Relaxed structures from a DFT study of Ru on Cu's site at the coherent twin boundary on (111) in Cu (Fm-3m)

They can include metastable forms and reference structures, such as a clean host or a free molecule. Learned potentials proposed many of the starting structures, and made any amorphous part.

A guest at one site (Cu191Ru), relaxed in r2SCAN:
192
Lattice="7.5852 -4.3793 0 0 8.7586 0 0 0 33.0426" pbc="T T T"
Cu 5.059 -2.921 2.062
Cu 1.278 -0.738 2.084
Cu 3.799 -0.734 2.065
Cu 6.321 -0.723 2.065
Cu 0 1.475 2.084
Cu 2.526 1.458 2.062
Cu 5.051 1.456 2.065
Cu 3.786 3.646 2.065
Cu 6.308 3.642 2.084
Cu 1.264 3.657 2.065
Cu 0 5.842 2.062
Cu 2.535 5.836 2.065
Cu 6.321 -3.65 4.136
Cu 2.534 -1.463 4.136
Cu 5.061 -1.462 4.129
Cu 1.264 0.73 4.136
Cu 3.789 0.728 4.129
Cu 6.321 0.734 4.129
Cu 0 2.926 4.136
Cu 2.525 2.918 4.129
Cu 5.051 2.916 4.136
Cu 1.264 5.113 4.129
Cu 3.796 5.107 4.129
Cu 0 7.299 4.136
Cu 3.795 -2.191 6.196
Cu 6.321 -2.189 6.194
Cu 0 0 6.2
Cu 2.529 0 6.194
Cu 5.057 0 6.19
Cu 1.264 2.19 6.194
Cu 3.79 2.188 6.196
Cu 6.32 2.19 6.194
Cu 0 4.382 6.196
Cu 2.528 4.379 6.19
Cu 5.057 4.379 6.194
Cu 1.265 6.569 6.194
Cu 5.058 -2.92 8.263
Cu 1.265 -0.73 8.263
Cu 3.792 -0.729 8.261
Cu 6.32 -0.73 8.261
Cu 0 1.46 8.263
Cu 2.527 1.459 8.263
Cu 5.058 1.459 8.261
Cu 1.265 3.649 8.261
Cu 6.32 3.649 8.263
Cu 3.793 3.65 8.261
Cu 0 5.84 8.263
Cu 2.528 5.839 8.261
Cu 3.792 -2.189 10.327
Cu 6.321 -2.19 10.331
Cu 0 0 10.328
Cu 2.528 0 10.331
Cu 5.057 0 10.328
Cu 1.264 2.19 10.331
Cu 3.793 2.19 10.327
Cu 6.321 2.19 10.331
Cu 0 4.379 10.327
Cu 2.528 4.379 10.328
Cu 5.057 4.379 10.331
Cu 1.264 6.569 10.331
Cu 6.321 -3.65 12.391
Cu 2.529 -1.46 12.392
Cu 5.057 -1.459 12.39
Cu 1.264 0.73 12.391
Cu 3.793 0.73 12.39
Cu 6.321 0.73 12.39
Cu 0 2.92 12.392
Cu 2.528 2.92 12.39
Cu 5.056 2.919 12.392
Cu 1.264 5.109 12.39
Cu 3.792 5.109 12.39
Cu 0 7.299 12.391
Cu 5.057 -2.92 14.453
Cu 1.264 -0.73 14.454
Cu 3.793 -0.729 14.453
Cu 6.32 -0.73 14.453
Cu 0 1.46 14.454
Cu 2.528 1.459 14.453
Cu 5.057 1.459 14.453
Cu 1.265 3.65 14.453
Cu 3.792 3.65 14.453
Cu 6.321 3.649 14.454
Cu 0 5.84 14.453
Cu 2.528 5.838 14.453
Cu 3.793 -2.19 16.516
Cu 6.321 -2.189 16.516
Cu 0 0 16.516
Cu 2.529 0 16.516
Cu 5.057 0 16.516
Cu 1.264 2.19 16.516
Cu 3.793 2.19 16.516
Cu 6.321 2.189 16.516
Cu 0 4.379 16.516
Cu 2.528 4.379 16.516
Cu 5.056 4.379 16.516
Cu 1.264 6.568 16.516
Cu 6.321 -3.649 18.578
Cu 2.528 -1.459 18.579
Cu 5.057 -1.459 18.578
Cu 1.264 0.73 18.578
Cu 3.793 0.729 18.578
Cu 6.32 0.73 18.578
Cu 0 2.919 18.579
Cu 2.528 2.92 18.578
Cu 5.057 2.92 18.579
Cu 1.265 5.109 18.578
Cu 3.792 5.109 18.578
Cu 0 7.298 18.578
Cu 5.056 -2.919 20.639
Cu 1.264 -0.73 20.641
Cu 3.793 -0.73 20.641
Cu 6.321 -0.73 20.641
Cu 0 1.459 20.641
Cu 2.529 1.46 20.639
Cu 5.057 1.459 20.641
Cu 1.264 3.65 20.641
Cu 3.792 3.65 20.641
Cu 6.321 3.65 20.641
Cu 0 5.839 20.639
Cu 2.528 5.839 20.641
Cu 3.793 -2.19 22.704
Cu 6.321 -2.19 22.701
Cu 0 0 22.703
Cu 2.528 0 22.701
Cu 5.057 0 22.704
Cu 1.264 2.189 22.701
Cu 3.792 2.189 22.704
Cu 6.321 2.19 22.701
Cu 0 4.38 22.704
Cu 2.528 4.379 22.704
Cu 5.057 4.38 22.701
Cu 1.264 6.569 22.701
Cu 6.32 -3.649 24.768
Cu 2.527 -1.459 24.769
Cu 5.058 -1.459 24.771
Cu 1.265 0.73 24.768
Cu 3.792 0.729 24.771
Cu 6.32 0.73 24.771
Cu 0 2.918 24.769
Cu 2.528 2.92 24.771
Cu 5.058 2.92 24.769
Cu 1.265 5.11 24.771
Cu 3.793 5.108 24.771
Cu 0 7.298 24.768
Cu 3.79 -2.188 26.835
Cu 6.32 -2.19 26.837
Cu 0 0 26.832
Cu 2.529 0 26.837
Cu 5.057 0 26.842
Cu 1.265 2.19 26.837
Cu 3.795 2.191 26.835
Cu 6.321 2.189 26.837
Cu 0 4.376 26.835
Cu 2.528 4.379 26.842
Cu 5.057 4.38 26.837
Cu 1.264 6.569 26.837
Cu 5.051 -2.916 28.896
Cu 1.264 -0.73 28.895
Cu 3.789 -0.728 28.903
Cu 6.321 -0.734 28.903
Cu 0 1.459 28.895
Cu 2.534 1.463 28.896
Cu 5.061 1.462 28.903
Cu 1.264 3.645 28.903
Cu 6.321 3.65 28.895
Cu 3.796 3.652 28.903
Cu 0 5.832 28.896
Cu 2.525 5.841 28.903
Cu 6.308 -3.642 30.947
Cu 1.278 0.738 30.947
Cu 0 7.283 30.947
Cu 2.526 -1.458 30.969
Cu 5.051 -1.456 30.967
Cu 3.799 0.734 30.967
Cu 6.321 0.723 30.967
Cu 0 2.917 30.969
Cu 2.535 2.923 30.967
Cu 5.059 2.921 30.969
Cu 1.264 5.102 30.967
Cu 3.786 5.113 30.967
Cu 3.793 -2.19 33.037
Cu 6.308 -2.167 33.037
Ru 0 0 33.037
Cu 2.554 0 33.037
Cu 5.057 0 33.037
Cu 1.277 2.212 33.037
Cu 3.793 2.19 33.037
Cu 6.308 2.167 33.037
Cu 0 4.379 33.037
Cu 2.528 4.379 33.037
Cu 5.031 4.379 33.037
Cu 1.277 6.547 33.037
